Relaxed structures: Pm-3m NiAl(110) on I-42d AgAlTe2(110)

9 cells of NiAl(110) on 2 of AgAlTe2(110), with [001] along [1-10]; the film is strained by +4.6% and −0.8% in the plane and −1.7% along its normal. The learned potential PET-MAD placed the film on the substrate, for up to three pairs of terminations. DFT then relaxed up to 6 Å on each side of the interface, with the rest of the substrate held and the rest of the film rigid, and the same atoms of each slab alone.

The interface (18 Ag, 72 Al, 54 Ni and 36 Te atoms), relaxed in r2SCAN+rVV10:
180
Lattice="5.355 7.1874 0 -9.6467 7.1874 0 0 0 44.8" pbc="T T F"
Te 0.201 2.845 7.053
Te -1.945 10.032 7.053
Te -4.881 6.291 7.7
Te 2.62 6.29 7.7
Ag -0.341 0.499 8.321
Al 2.142 3.804 8.315
Ag -2.487 7.686 8.321
Al -0.003 10.992 8.315
Ag -0.656 3.458 9.602
Ag -2.802 10.646 9.602
Te -3.523 2.705 9.791
Te -5.669 9.892 9.791
Al -5.912 7.269 9.879
Al 1.588 7.269 9.879
Te -8.35 6.293 10.026
Te -0.849 6.293 10.026
Te -4.636 6.362 12.014
Te 2.865 6.362 12.014
Al 0 0 12.105
Ag -4.823 3.594 12.105
Ag 2.677 3.594 12.105
Al -2.146 7.187 12.105
Te 0.079 2.622 12.196
Te -2.067 9.81 12.196
Al -1.073 3.594 14.346
Te -0.994 6.216 14.255
Ag -5.896 7.187 14.346
Ag 1.605 7.187 14.346
Al -3.219 10.781 14.346
Te -3.14 13.403 14.255
Te -3.563 2.768 14.437
Te -5.709 9.956 14.437
Te 0.187 2.768 16.496
Te -1.959 9.956 16.496
Ag 0 0 16.587
Al -4.823 3.594 16.587
Al 2.677 3.594 16.587
Ag -2.146 7.187 16.587
Te -4.745 6.216 16.677
Te 2.756 6.216 16.677
Te -5.818 9.81 18.736
Te 1.683 9.81 18.736
Ag -1.073 3.594 18.827
Al -5.896 7.187 18.827
Al 1.605 7.187 18.827
Ag -3.219 10.781 18.827
Te -8.386 6.362 18.918
Te -0.886 6.362 18.918
Te 0.255 2.571 20.931
Te -4.579 6.341 20.94
Te 2.882 6.366 21.01
Al -2.144 7.327 21.039
Ag 0.444 10.768 21.067
Al -4.274 14.348 21.073
Ag -6.801 10.797 21.184
Te -2.187 9.931 21.3
Al -1.237 3.685 22.711
Te -0.896 6.265 23.08
Te -3.144 13.432 23.274
Te -3.556 2.674 23.404
Ag -5.802 6.915 23.36
Te -5.857 9.701 23.541
Al -3.499 10.81 23.463
Ag 1.825 7.062 23.569
Te -0.039 3.04 24.913
Te 3.444 5.854 25.623
Te -4.402 5.974 25.57
Ag -9.002 7.657 25.726
Te -2.303 10.263 25.765
Al -7.189 10.39 25.788
Al -3.111 3.383 25.946
Ag -1.258 5.684 25.854
Al -1.216 1.966 27.779
Ni 1.362 2.077 27.799
Ni 2.991 4.346 27.803
Al 0.463 4.432 27.808
Ni 4.73 6.706 27.834
Al -7.681 6.78 27.785
Al -2.688 6.793 27.811
Al 2.165 6.891 27.756
Al -5.845 9.127 27.814
Al -0.796 9.111 27.779
Al -4.135 11.554 27.782
Al -4.571 4.404 27.914
Ni -5.181 6.768 27.888
Ni -3.385 9.205 27.898
Ni 1.665 9.313 27.879
Ni -1.69 11.562 27.94
Ni -2.039 4.306 27.984
Ni -0.235 6.767 28.01
Al 0.36 0.784 29.739
Ni 3.201 7.988 29.738
Ni -0.363 3.161 29.762
Al 2.133 3.186 29.795
Al -6.12 5.587 29.816
Ni -3.585 5.593 29.811
Ni 1.405 5.597 29.769
Al 3.877 5.594 29.789
Ni -6.78 7.966 29.774
Al -4.29 7.991 29.799
Ni -1.794 7.998 29.784
Al 0.713 8.001 29.824
Ni -5.028 10.402 29.766
Al -2.532 10.372 29.834
Ni -0.05 10.355 29.799
Ni -3.278 12.768 29.753
Al -2.88 3.184 29.883
Al -1.107 5.568 29.858
Al -1.266 1.983 31.771
Ni 1.213 1.99 31.767
Al -4.505 4.389 31.788
Ni -2.003 4.397 31.809
Al 0.513 4.381 31.773
Ni 3.006 4.397 31.767
Al -7.712 6.783 31.766
Ni -5.206 6.79 31.776
Al -2.702 6.797 31.788
Ni -0.197 6.791 31.795
Al 2.306 6.79 31.775
Ni 4.803 6.787 31.762
Al -5.92 9.185 31.77
Ni -3.415 9.173 31.788
Al -0.925 9.181 31.795
Ni 1.571 9.172 31.806
Al -4.14 11.581 31.774
Ni -1.637 11.575 31.794
Al 0.332 0.796 33.766
Al -2.884 3.192 33.766
Ni -0.385 3.192 33.774
Al 2.117 3.192 33.766
Al -6.099 5.588 33.766
Ni -3.6 5.588 33.774
Al -1.099 5.588 33.766
Ni 1.4 5.588 33.774
Al 3.902 5.588 33.766
Ni -6.816 7.984 33.774
Al -4.314 7.984 33.766
Ni -1.815 7.984 33.774
Al 0.687 7.984 33.766
Ni 3.185 7.984 33.774
Ni -5.031 10.38 33.774
Al -2.529 10.379 33.766
Ni -0.03 10.38 33.774
Ni -3.246 12.775 33.774
Ni 1.225 1.994 35.707
Ni -1.991 4.39 35.707
Ni 3.01 4.39 35.707
Ni -5.207 6.786 35.707
Ni -0.206 6.786 35.707
Ni 4.795 6.786 35.707
Ni -3.421 9.182 35.707
Ni 1.579 9.182 35.707
Ni -1.637 11.577 35.707
Al -1.277 1.994 35.759
Al -4.492 4.389 35.759
Al 0.508 4.389 35.759
Al -7.708 6.785 35.759
Al -2.707 6.785 35.759
Al 2.293 6.785 35.759
Al -5.923 9.181 35.759
Al -0.922 9.181 35.759
Al -4.138 11.577 35.759
Ni -0.382 3.192 37.631
Ni -3.598 5.587 37.631
Ni 1.403 5.587 37.631
Ni -6.814 7.983 37.631
Ni -1.813 7.983 37.631
Ni 3.188 7.983 37.631
Ni -5.029 10.379 37.631
Ni -0.028 10.379 37.631
Ni -3.244 12.775 37.631
Al 0.332 0.797 37.778
Al -2.884 3.193 37.778
Al 2.117 3.193 37.778
Al -6.099 5.589 37.778
Al -1.099 5.588 37.778
Al 3.902 5.588 37.778
Al -4.314 7.984 37.778
Al 0.686 7.984 37.778
Al -2.529 10.38 37.778

The strained slab of Pm-3m NiAl(110) alone (54 Al and 54 Ni atoms), relaxed in r2SCAN+rVV10:
108
Lattice="5.355 7.1874 0 -9.6467 7.1874 0 0 0 23.04" pbc="T T F"
Al -1.272 1.992 6.514
Al -4.489 4.388 6.514
Al 0.512 4.388 6.514
Al -7.704 6.784 6.514
Al -2.704 6.784 6.514
Al 2.297 6.784 6.514
Al -5.919 9.18 6.514
Al -0.918 9.18 6.514
Al -4.134 11.575 6.514
Ni 1.228 1.992 6.686
Ni -1.989 4.386 6.686
Ni 3.012 4.387 6.686
Ni -5.204 6.784 6.686
Ni -0.203 6.784 6.686
Ni 4.798 6.784 6.686
Ni -3.419 9.179 6.686
Ni 1.583 9.18 6.686
Ni -1.634 11.575 6.686
Al 0.335 0.794 8.539
Al -2.881 3.19 8.539
Al 2.12 3.19 8.539
Al -6.096 5.585 8.539
Al -1.096 5.585 8.538
Al 3.905 5.585 8.539
Al -4.311 7.981 8.539
Al 0.69 7.982 8.538
Al -2.526 10.377 8.539
Ni -0.381 3.19 8.58
Ni -3.596 5.585 8.58
Ni 1.404 5.586 8.58
Ni -6.812 7.981 8.58
Ni -1.811 7.981 8.579
Ni 3.19 7.981 8.58
Ni -5.027 10.377 8.58
Ni -0.026 10.377 8.58
Ni -3.242 12.773 8.58
Al -1.273 1.991 10.527
Ni 1.227 1.991 10.525
Al -4.489 4.387 10.527
Ni -1.988 4.387 10.525
Al 0.512 4.387 10.527
Ni 3.012 4.387 10.525
Al -7.704 6.783 10.527
Ni -5.204 6.783 10.525
Al -2.703 6.783 10.527
Ni -0.203 6.783 10.524
Al 2.297 6.783 10.527
Ni 4.797 6.783 10.525
Al -5.919 9.179 10.527
Ni -3.419 9.179 10.525
Al -0.918 9.179 10.527
Ni 1.582 9.179 10.525
Al -4.134 11.574 10.527
Ni -1.634 11.575 10.525
Al 0.335 0.793 12.505
Al -2.88 3.189 12.505
Ni -0.381 3.189 12.513
Al 2.12 3.188 12.505
Al -6.096 5.584 12.505
Ni -3.597 5.585 12.513
Al -1.095 5.584 12.505
Ni 1.404 5.585 12.513
Al 3.905 5.584 12.505
Ni -6.812 7.98 12.513
Al -4.311 7.98 12.505
Ni -1.812 7.98 12.513
Al 0.69 7.98 12.505
Ni 3.189 7.98 12.513
Ni -5.027 10.376 12.513
Al -2.526 10.376 12.505
Ni -0.027 10.376 12.513
Ni -3.242 12.772 12.513
Ni 1.228 1.991 14.446
Ni -1.988 4.386 14.446
Ni 3.013 4.386 14.446
Ni -5.203 6.782 14.446
Ni -0.202 6.782 14.446
Ni 4.798 6.782 14.446
Ni -3.418 9.178 14.446
Ni 1.583 9.178 14.446
Ni -1.633 11.574 14.446
Al -1.273 1.99 14.497
Al -4.489 4.386 14.497
Al 0.512 4.386 14.497
Al -7.704 6.782 14.497
Al -2.704 6.782 14.497
Al 2.297 6.782 14.497
Al -5.919 9.178 14.497
Al -0.919 9.178 14.497
Al -4.134 11.573 14.497
Ni -0.379 3.188 16.37
Ni -3.595 5.584 16.37
Ni 1.406 5.584 16.37
Ni -6.81 7.98 16.37
Ni -1.81 7.979 16.37
Ni 3.191 7.979 16.37
Ni -5.025 10.375 16.37
Ni -0.024 10.375 16.37
Ni -3.24 12.771 16.37
Al 0.336 0.793 16.516
Al -2.88 3.189 16.516
Al 2.12 3.189 16.516
Al -6.096 5.585 16.516
Al -1.095 5.585 16.516
Al 3.905 5.585 16.516
Al -4.311 7.981 16.516
Al 0.69 7.981 16.516
Al -2.526 10.377 16.516
